Relaxed structures: I-42d CuBS2(101) on C2/c BiVO4(010)

2 cells of CuBS2(101) on 2 of BiVO4(010), with [010] along [001]; the film is strained by +2.7% and −0.6% in the plane and −1.0% along its normal. The learned potential PET-MAD placed the film on the substrate, for up to three pairs of terminations. DFT then relaxed up to 6 Å on each side of the interface, with the rest of the substrate held and the rest of the film rigid, and the same atoms of each slab alone.

The interface (20 B, 16 Bi, 20 Cu, 64 O, 40 S and 16 V atoms), relaxed in r2SCAN+rVV10:
176
Lattice="5.1104 0 0 0.0033 10.2354 0 0 0 57.6" pbc="T T F"
O 2.406 1.825 6.756
O 0.123 3.327 6.785
O 2.408 6.943 6.756
O 0.125 8.445 6.785
V 1.275 2.559 7.712
Bi 3.843 5.098 7.743
V 1.276 7.677 7.712
Bi 3.845 10.215 7.743
O 0.452 1.229 8.598
O 2.111 3.873 8.609
O 0.453 6.346 8.598
O 2.112 8.99 8.609
O 3.075 1.259 9.554
O 4.592 3.86 9.555
O 3.077 6.377 9.554
O 4.594 8.977 9.555
Bi 1.28 0.001 10.458
V 3.83 2.558 10.454
Bi 1.282 5.119 10.458
V 3.832 7.675 10.454
O 5.068 1.871 11.394
O 2.597 3.245 11.399
O 5.07 6.989 11.394
O 2.599 8.363 11.399
O 2.556 0.724 12.486
O 0.001 4.394 12.486
O 2.557 5.841 12.486
O 0.003 9.512 12.486
V 3.833 0 13.402
Bi 1.278 2.559 13.407
V 3.834 5.118 13.402
Bi 1.28 7.677 13.407
O 4.546 1.271 14.324
O 3.121 3.847 14.324
O 4.548 6.388 14.324
O 3.123 8.965 14.324
O 1.991 1.271 15.392
O 0.566 3.847 15.392
O 1.992 6.388 15.392
O 0.568 8.965 15.392
V 1.278 0 16.313
Bi 3.834 2.559 16.308
V 1.279 5.118 16.313
Bi 3.835 7.677 16.308
O 0.001 0.724 17.229
O 2.556 4.394 17.229
O 0.002 5.841 17.229
O 2.558 9.512 17.229
O 2.555 1.835 18.268
O 0.001 3.282 18.268
O 2.557 6.953 18.268
O 0.003 8.4 18.268
Bi 3.833 0 19.189
V 1.278 2.559 19.184
Bi 3.834 5.118 19.189
V 1.28 7.676 19.184
O 0.565 1.288 20.106
O 1.992 3.83 20.106
O 0.567 6.406 20.106
O 1.993 8.947 20.106
O 3.12 1.288 21.174
O 4.547 3.829 21.174
O 3.122 6.406 21.174
O 4.548 8.947 21.174
Bi 1.278 0 22.09
V 3.834 2.559 22.095
Bi 1.279 5.118 22.09
V 3.835 7.677 22.095
O 0 1.835 23.012
O 2.557 3.282 23.012
O 0.002 6.953 23.012
O 2.558 8.4 23.012
O 2.606 0.697 24.057
O 5.09 4.444 24.102
O 2.565 5.814 24.082
O 5.093 9.501 24.127
Bi 1.31 2.559 25.02
V 3.817 5.118 25.014
Bi 1.239 7.651 25.027
V 3.822 10.223 25.026
O 4.619 1.245 25.929
O 3.12 3.836 25.913
O 3.099 8.93 25.945
O 4.54 6.426 25.955
O 2.122 1.23 26.744
O 0.564 3.656 27.007
O 2.056 6.319 27.043
O 0.574 8.777 27.007
V 1.318 10.234 27.703
Bi 3.925 2.429 27.838
Bi 3.774 7.598 27.787
V 1.179 5.051 27.923
O 0.112 0.783 28.578
O 4.891 5.758 28.652
O 2.522 9.797 28.799
O 2.134 4.432 29.125
Cu 2.752 0.77 30.268
Cu 5.036 6.408 30.513
S 1.728 7.57 30.62
S 4.027 2.492 30.708
Cu 2.434 4.076 31.099
Cu 0.142 8.935 31.5
S 1.199 0.65 31.974
S 3.692 5.744 32.055
B 4.981 2.105 32.3
B 2.428 7.211 32.338
S 0.92 3.705 32.75
S 3.474 8.82 32.812
B 2.493 0.172 33.372
B 5.035 5.253 33.391
S 3.762 1.605 33.732
S 1.183 6.713 33.744
Cu 2.434 3.324 34.408
Cu 5.013 8.458 34.426
S 4.046 4.839 35.003
S 1.499 9.976 34.992
Cu 5.048 1.294 35.554
Cu 2.495 6.412 35.554
S 1.214 3.017 36.296
S 3.771 8.135 36.296
B 5.043 4.46 36.619
B 2.489 9.577 36.619
S 3.481 0.925 37.153
S 0.928 6.043 37.153
B 2.489 2.507 37.691
B 5.046 7.625 37.691
S 3.769 3.951 38.01
S 1.215 9.069 38.01
Cu 5.051 0.56 38.754
Cu 2.497 5.677 38.754
S 1.491 2.121 39.308
S 4.047 7.238 39.308
Cu 5.049 3.684 39.864
Cu 2.495 8.802 39.864
S 3.768 0.289 40.606
S 1.215 5.407 40.606
B 2.487 1.732 40.929
B 5.044 6.85 40.929
S 3.482 3.315 41.463
S 0.928 8.433 41.463
B 2.49 4.897 42.001
B 5.047 10.015 42.001
S 1.213 1.224 42.319
S 3.769 6.341 42.319
Cu 5.051 2.95 43.063
Cu 2.498 8.068 43.063
S 1.491 4.511 43.618
S 4.048 9.629 43.618
Cu 2.493 0.957 44.173
Cu 5.05 6.074 44.173
S 3.769 2.68 44.915
S 1.215 7.797 44.915
B 2.487 4.122 45.238
B 5.044 9.24 45.238
S 0.926 0.588 45.772
S 3.483 5.705 45.772
B 5.041 2.177 46.297
B 2.488 7.295 46.297
S 1.204 3.614 46.626
S 3.761 8.731 46.626
Cu 2.486 0.213 47.436
Cu 5.043 5.331 47.436
S 4.052 1.805 47.901
S 1.498 6.923 47.901
Cu 2.437 3.282 48.502
Cu 4.994 8.4 48.502
S 3.673 5.021 49.227
S 1.119 10.139 49.227
B 5 1.495 49.549
B 2.447 6.612 49.549
B 0.185 4.7 50.013
B 2.742 9.817 50.013
S 0.906 2.994 50.206
S 3.462 8.112 50.206
S 3.709 0.932 50.824
S 1.155 6.05 50.824

The strained slab of I-42d CuBS2(101) alone (20 B, 20 Cu and 40 S atoms), relaxed in r2SCAN+rVV10:
80
Lattice="5.1104 0 0 0.0033 10.2354 0 0 0 33.6" pbc="T T F"
S 4.32 2.504 6.649
S 1.767 7.622 6.649
Cu 2.546 1.402 6.798
Cu 5.103 6.52 6.798
Cu 2.696 3.786 7.646
Cu 0.143 8.904 7.646
S 1.132 0.601 8.146
S 3.689 5.719 8.146
B 4.955 2.089 8.397
B 2.401 7.206 8.397
S 0.9 3.663 8.937
S 3.457 8.78 8.937
B 2.482 0.125 9.513
B 5.039 5.243 9.513
S 3.74 1.572 9.843
S 1.187 6.69 9.843
Cu 2.448 3.302 10.55
Cu 5.005 8.42 10.55
S 4.034 4.83 11.124
S 1.481 9.947 11.124
Cu 5.032 1.273 11.678
Cu 2.478 6.39 11.678
S 1.198 2.996 12.42
S 3.755 8.113 12.42
B 5.027 4.438 12.743
B 2.473 9.556 12.743
S 3.465 0.904 13.277
S 0.911 6.021 13.277
B 2.473 2.485 13.815
B 5.03 7.603 13.815
S 3.752 3.93 14.133
S 1.199 9.047 14.133
Cu 5.034 0.538 14.877
Cu 2.481 5.656 14.877
S 1.474 2.099 15.432
S 4.031 7.217 15.432
Cu 5.033 3.663 15.987
Cu 2.479 8.781 15.987
S 3.752 0.268 16.729
S 1.199 5.386 16.729
B 2.471 1.711 17.052
B 5.027 6.828 17.052
S 3.466 3.294 17.587
S 0.912 8.412 17.587
B 2.474 4.875 18.124
B 5.03 9.993 18.124
S 1.196 1.202 18.443
S 3.753 6.32 18.443
Cu 5.035 2.928 19.187
Cu 2.482 8.046 19.187
S 1.475 4.49 19.742
S 4.032 9.607 19.742
Cu 2.477 0.935 20.297
Cu 5.034 6.053 20.297
S 3.753 2.658 21.039
S 1.199 7.776 21.039
B 2.471 4.101 21.362
B 5.028 9.218 21.362
S 0.91 0.566 21.896
S 3.466 5.684 21.896
B 5.025 2.156 22.421
B 2.472 7.274 22.421
S 1.188 3.592 22.75
S 3.745 8.71 22.75
Cu 2.47 0.192 23.559
Cu 5.027 5.309 23.559
S 4.036 1.784 24.025
S 1.482 6.902 24.025
Cu 2.42 3.261 24.626
Cu 4.977 8.378 24.626
S 3.656 4.999 25.351
S 1.103 10.117 25.351
B 4.984 1.473 25.673
B 2.431 6.591 25.673
B 0.169 4.678 26.137
B 2.726 9.796 26.137
S 0.889 2.973 26.33
S 3.446 8.091 26.33
S 3.693 0.911 26.948
S 1.139 6.028 26.948

The interface (20 B, 16 Bi, 20 Cu, 64 O, 40 S and 16 V atoms), relaxed in r2SCAN+rVV10:
176
Lattice="5.1104 0 0 0.0033 10.2354 0 0 0 57.6" pbc="T T F"
O 2.017 1.145 6.641
O 0.517 3.979 6.646
O 2.018 6.263 6.641
O 0.519 9.097 6.646
V 1.276 0.001 7.583
Bi 3.841 2.563 7.617
V 1.277 5.119 7.583
Bi 3.843 7.68 7.617
O 5.075 0.831 8.489
O 2.606 4.291 8.47
O 5.077 5.949 8.489
O 2.608 9.409 8.47
O 2.585 1.801 9.429
O 5.09 3.321 9.422
O 2.587 6.919 9.429
O 5.092 8.439 9.422
Bi 3.835 -0.001 10.326
V 1.279 2.558 10.324
Bi 3.837 5.117 10.326
V 1.281 7.675 10.324
O 0.594 1.327 11.27
O 1.96 3.794 11.264
O 0.595 6.445 11.27
O 1.961 8.912 11.264
O 3.12 1.288 12.372
O 4.547 3.829 12.372
O 3.122 6.406 12.372
O 4.548 8.947 12.372
Bi 1.278 0 13.289
V 3.834 2.559 13.294
Bi 1.279 5.118 13.289
V 3.835 7.677 13.294
O 0 1.835 14.21
O 2.557 3.282 14.21
O 0.002 6.953 14.21
O 2.558 8.4 14.21
O 2.556 0.724 15.248
O 0.001 4.394 15.248
O 2.557 5.841 15.248
O 0.003 9.512 15.248
V 3.833 0 16.165
Bi 1.278 2.559 16.169
V 3.834 5.118 16.165
Bi 1.28 7.677 16.169
O 4.546 1.271 17.086
O 3.121 3.847 17.086
O 4.548 6.388 17.086
O 3.123 8.965 17.086
O 1.991 1.271 18.154
O 0.566 3.847 18.154
O 1.992 6.388 18.154
O 0.568 8.965 18.154
V 1.278 0 19.076
Bi 3.834 2.559 19.071
V 1.279 5.118 19.076
Bi 3.835 7.677 19.071
O 0.001 0.724 19.992
O 2.556 4.394 19.992
O 0.002 5.841 19.992
O 2.558 9.512 19.992
O 2.555 1.835 21.031
O 0.001 3.282 21.031
O 2.557 6.953 21.031
O 0.003 8.4 21.031
V 1.278 2.559 21.947
V 1.28 7.676 21.947
Bi 3.833 0 21.952
Bi 3.834 5.118 21.952
O 0.565 1.288 22.868
O 1.992 3.83 22.868
O 0.567 6.406 22.868
O 1.993 8.947 22.868
O 3.148 1.315 23.995
O 4.502 3.823 23.98
O 3.116 6.439 23.969
O 4.53 8.877 23.957
V 3.821 2.578 24.916
Bi 1.29 5.15 24.875
V 3.823 7.673 24.925
Bi 1.281 10.218 24.895
O 0.017 1.82 25.814
O 2.526 3.295 25.836
O 0.03 6.894 25.816
O 2.553 8.48 25.797
O 2.552 6.025 26.669
O 5.108 9.383 26.698
O 2.419 0.729 26.851
O 5.055 4.273 26.866
Bi 1.186 2.543 27.639
V 3.847 10.23 27.623
V 3.78 5.219 27.662
Bi 1.191 7.67 27.688
O 4.634 1.212 28.445
O 4.585 6.391 28.574
O 2.792 4.305 28.672
O 3.353 9.098 28.761
Cu 4.55 8.778 30.269
Cu 2.36 4.002 30.54
S 1.34 7.824 30.733
S 4.11 2.721 30.797
Cu 4.969 6.401 31.615
Cu 2.518 1.399 31.662
S 0.996 4.543 32.144
S 3.521 9.655 32.093
B 2.174 8.248 32.409
B 4.796 3.096 32.477
S 3.223 6.637 32.905
S 0.726 1.495 32.96
B 2.287 5.054 33.516
B 4.839 10.15 33.489
S 3.557 3.619 33.878
S 0.98 8.719 33.851
Cu 4.783 6.99 34.527
Cu 2.267 1.868 34.557
S 3.84 0.338 35.115
S 1.282 5.47 35.125
Cu 4.843 3.902 35.68
Cu 2.289 9.02 35.68
S 1.007 2.179 36.422
S 3.564 7.297 36.422
B 4.835 0.737 36.745
B 2.282 5.854 36.745
S 3.276 4.271 37.279
S 0.722 9.389 37.279
B 2.283 2.689 37.817
B 4.84 7.807 37.817
S 3.562 1.245 38.136
S 1.008 6.363 38.136
Cu 4.846 4.637 38.88
Cu 2.292 9.754 38.88
S 1.285 3.075 39.435
S 3.841 8.193 39.435
Cu 4.842 1.512 39.99
Cu 2.289 6.63 39.99
S 3.563 4.907 40.732
S 1.01 10.024 40.732
B 2.281 3.464 41.055
B 4.838 8.582 41.055
S 3.275 1.881 41.589
S 0.722 6.999 41.589
B 2.282 0.299 42.127
B 4.839 5.417 42.127
S 1.007 3.973 42.446
S 3.564 9.09 42.446
Cu 4.845 2.246 43.189
Cu 2.291 7.364 43.189
S 1.284 0.685 43.744
S 3.841 5.803 43.744
Cu 2.288 4.239 44.299
Cu 4.845 9.357 44.299
S 3.563 2.517 45.041
S 1.009 7.634 45.041
B 2.28 1.074 45.364
B 4.837 6.192 45.364
S 0.721 4.609 45.899
S 3.278 9.726 45.899
B 4.835 3.019 46.423
B 2.282 8.136 46.423
S 0.997 1.583 46.752
S 3.554 6.7 46.752
Cu 2.281 4.983 47.562
Cu 4.838 10.101 47.562
S 3.846 3.391 48.028
S 1.293 8.509 48.028
Cu 2.23 1.914 48.628
Cu 4.787 7.032 48.628
S 3.465 0.175 49.353
S 0.911 5.293 49.353
B 4.795 3.702 49.675
B 2.241 8.819 49.675
B 5.088 0.496 50.139
B 2.534 5.614 50.139
S 0.699 2.202 50.332
S 3.256 7.32 50.332
S 3.504 4.264 50.95
S 0.95 9.382 50.95

The interface (20 B, 16 Bi, 20 Cu, 64 O, 40 S and 16 V atoms), relaxed in r2SCAN+rVV10:
176
Lattice="5.1104 0 0 0.0033 10.2354 0 0 0 57.6" pbc="T T F"
O 2.406 1.825 6.68
O 0.123 3.327 6.709
O 2.408 6.943 6.68
O 0.125 8.445 6.709
V 1.275 2.559 7.635
V 1.276 7.677 7.635
Bi 3.843 5.098 7.666
Bi 3.845 10.215 7.666
O 0.452 1.229 8.521
O 2.111 3.873 8.532
O 0.453 6.346 8.521
O 2.112 8.99 8.532
O 3.075 1.259 9.477
O 4.592 3.86 9.478
O 3.077 6.377 9.477
O 4.594 8.977 9.478
Bi 1.28 0.001 10.381
V 3.83 2.558 10.377
Bi 1.282 5.119 10.381
V 3.832 7.675 10.377
O 5.068 1.871 11.317
O 2.597 3.245 11.322
O 5.07 6.989 11.317
O 2.599 8.363 11.322
O 2.556 0.724 12.409
O 0.001 4.394 12.409
O 2.557 5.841 12.409
O 0.003 9.512 12.409
V 3.833 0 13.325
Bi 1.278 2.559 13.33
V 3.834 5.118 13.325
Bi 1.28 7.677 13.33
O 4.546 1.271 14.247
O 3.121 3.847 14.247
O 4.548 6.388 14.247
O 3.123 8.965 14.247
O 1.991 1.271 15.315
O 0.566 3.847 15.315
O 1.992 6.388 15.315
O 0.568 8.965 15.315
V 1.278 0 16.237
Bi 3.834 2.559 16.232
V 1.279 5.118 16.237
Bi 3.835 7.677 16.232
O 0.001 0.724 17.153
O 2.556 4.394 17.153
O 0.002 5.841 17.153
O 2.558 9.512 17.153
O 2.555 1.835 18.191
O 0.001 3.282 18.191
O 2.557 6.953 18.191
O 0.003 8.4 18.191
Bi 3.833 0 19.112
V 1.278 2.559 19.107
Bi 3.834 5.118 19.112
V 1.28 7.676 19.107
O 0.565 1.288 20.029
O 1.992 3.83 20.029
O 0.567 6.406 20.029
O 1.993 8.947 20.029
O 3.12 1.288 21.097
O 4.547 3.829 21.097
O 3.122 6.406 21.097
O 4.548 8.947 21.097
Bi 1.278 0 22.014
V 3.834 2.559 22.019
Bi 1.279 5.118 22.014
V 3.835 7.677 22.019
O 0 1.835 22.935
O 2.557 3.282 22.935
O 0.002 6.953 22.935
O 2.558 8.4 22.935
O 2.6 0.721 23.952
O 5.102 4.47 24.024
O 2.535 5.809 23.993
O 5.098 9.482 24.04
Bi 1.335 2.564 24.927
V 3.808 5.131 24.918
Bi 1.199 7.669 24.903
V 3.809 10.226 24.932
O 4.633 1.228 25.82
O 3.164 3.838 25.825
O 3.09 8.914 25.827
O 4.475 6.466 25.853
O 2.129 1.178 26.56
O 0.558 8.779 26.937
O 0.645 3.601 27.109
O 2.003 6.23 27.146
V 1.377 10.23 27.599
Bi 3.8 7.661 27.715
Bi 3.965 2.359 27.779
V 1.095 5.054 28.014
O 0.215 0.86 28.505
O 4.776 5.731 28.485
O 2.635 9.781 28.562
O 1.933 4.545 29.449
S 3.761 2.966 30.558
S 1.053 8.134 30.649
B 2.469 4.458 30.753
S 3.444 6.127 31.211
S 0.914 0.956 31.341
B 0.132 9.511 31.479
B 5.049 2.527 31.91
B 2.407 7.567 31.873
S 1.179 4.019 32.192
S 3.602 9.181 32.207
Cu 4.946 5.726 32.869
Cu 2.445 0.693 32.992
S 4.025 2.194 33.532
S 1.442 7.255 33.528
Cu 2.45 3.747 34.041
Cu 4.977 8.867 33.969
S 1.165 0.339 34.817
S 3.738 5.466 34.792
B 5.007 1.796 35.136
B 2.45 6.897 35.126
S 0.894 3.378 35.665
S 3.451 8.496 35.665
B 5.012 4.96 36.202
B 2.459 10.078 36.202
S 3.735 1.287 36.521
S 1.182 6.404 36.521
Cu 2.463 3.013 37.265
Cu 5.02 8.131 37.265
S 4.014 4.574 37.82
S 1.46 9.692 37.82
Cu 5.015 1.02 38.375
Cu 2.462 6.138 38.375
S 1.181 2.743 39.117
S 3.738 7.86 39.117
B 5.01 4.185 39.44
B 2.456 9.303 39.44
S 3.448 0.651 39.974
S 0.895 5.769 39.974
B 2.456 2.232 40.512
B 5.013 7.35 40.512
S 3.736 3.677 40.831
S 1.182 8.795 40.831
Cu 5.018 0.285 41.575
Cu 2.464 5.403 41.575
S 1.458 1.847 42.129
S 4.015 6.964 42.129
Cu 5.016 3.41 42.685
Cu 2.463 8.528 42.685
S 3.735 0.015 43.427
S 1.182 5.133 43.427
B 2.454 1.458 43.75
B 5.011 6.575 43.75
S 3.449 3.041 44.284
S 0.895 8.159 44.284
B 2.457 4.623 44.822
B 5.014 9.74 44.822
S 1.18 0.949 45.14
S 3.737 6.067 45.14
Cu 5.019 2.675 45.884
Cu 2.465 7.793 45.884
S 1.469 4.231 46.436
S 4.026 9.348 46.436
Cu 2.439 0.642 46.994
Cu 4.996 5.76 46.994
S 3.725 2.372 47.726
S 1.171 7.489 47.726
B 2.466 3.824 48.049
B 5.023 8.942 48.049
S 0.893 0.287 48.613
S 3.45 5.404 48.613
B 4.957 1.859 49.162
B 2.404 6.976 49.162
S 1.12 3.354 49.408
S 3.676 8.472 49.408
Cu 2.707 0.173 49.903
Cu 0.153 5.291 49.903
Cu 2.545 2.556 50.742
Cu 5.101 7.674 50.742
S 4.308 1.439 50.909
S 1.754 6.556 50.909

The strained slab of I-42d CuBS2(101) alone (20 B, 20 Cu and 40 S atoms), relaxed in r2SCAN+rVV10:
80
Lattice="5.1104 0 0 0.0033 10.2354 0 0 0 33.6" pbc="T T F"
S 3.666 3.059 6.649
S 1.113 8.177 6.648
S 0.852 0.981 7.278
S 3.407 6.1 7.279
B 2.689 4.39 7.474
B 0.137 9.508 7.474
B 4.947 2.481 7.924
B 2.393 7.599 7.925
S 1.06 4.067 8.248
S 3.618 9.185 8.247
Cu 2.38 0.684 8.96
Cu 4.936 5.802 8.96
S 3.99 2.175 9.573
S 1.436 7.293 9.573
Cu 2.408 3.768 10.025
Cu 4.965 8.886 10.024
S 1.151 0.359 10.842
S 3.708 5.476 10.842
B 4.982 1.796 11.174
B 2.429 6.913 11.174
S 0.872 3.389 11.704
S 3.429 8.506 11.704
B 4.991 4.97 12.242
B 2.437 10.088 12.242
S 3.713 1.297 12.561
S 1.16 6.415 12.561
Cu 2.442 3.023 13.305
Cu 4.999 8.141 13.305
S 3.992 4.584 13.859
S 1.439 9.702 13.859
Cu 4.994 1.03 14.415
Cu 2.44 6.148 14.415
S 1.159 2.753 15.156
S 3.716 7.871 15.156
B 4.988 4.196 15.479
B 2.435 9.313 15.479
S 3.427 0.661 16.014
S 0.873 5.779 16.014
B 2.435 2.243 16.552
B 4.991 7.361 16.552
S 3.714 3.687 16.87
S 1.161 8.805 16.87
Cu 4.996 0.296 17.614
Cu 2.442 5.413 17.614
S 1.436 1.857 18.169
S 3.993 6.974 18.169
Cu 4.995 3.42 18.724
Cu 2.441 8.538 18.724
S 3.714 0.026 19.466
S 1.16 5.143 19.466
B 2.432 1.468 19.789
B 4.989 6.586 19.789
S 3.427 3.051 20.323
S 0.874 8.169 20.323
B 2.435 4.633 20.861
B 4.992 9.751 20.861
S 1.158 0.96 21.18
S 3.715 6.077 21.18
Cu 4.997 2.686 21.924
Cu 2.443 7.803 21.924
S 1.447 4.241 22.476
S 4.004 9.359 22.476
Cu 2.418 0.652 23.033
Cu 4.975 5.77 23.033
S 3.703 2.382 23.765
S 1.149 7.5 23.765
B 2.444 3.835 24.088
B 5.001 8.952 24.088
S 0.871 0.297 24.652
S 3.428 5.415 24.652
B 4.936 1.869 25.202
B 2.382 6.987 25.202
S 1.098 3.365 25.447
S 3.655 8.482 25.447
Cu 2.685 0.183 25.942
Cu 0.132 5.301 25.942
Cu 2.523 2.566 26.782
Cu 5.08 7.684 26.782
S 4.286 1.449 26.948
S 1.733 6.567 26.948
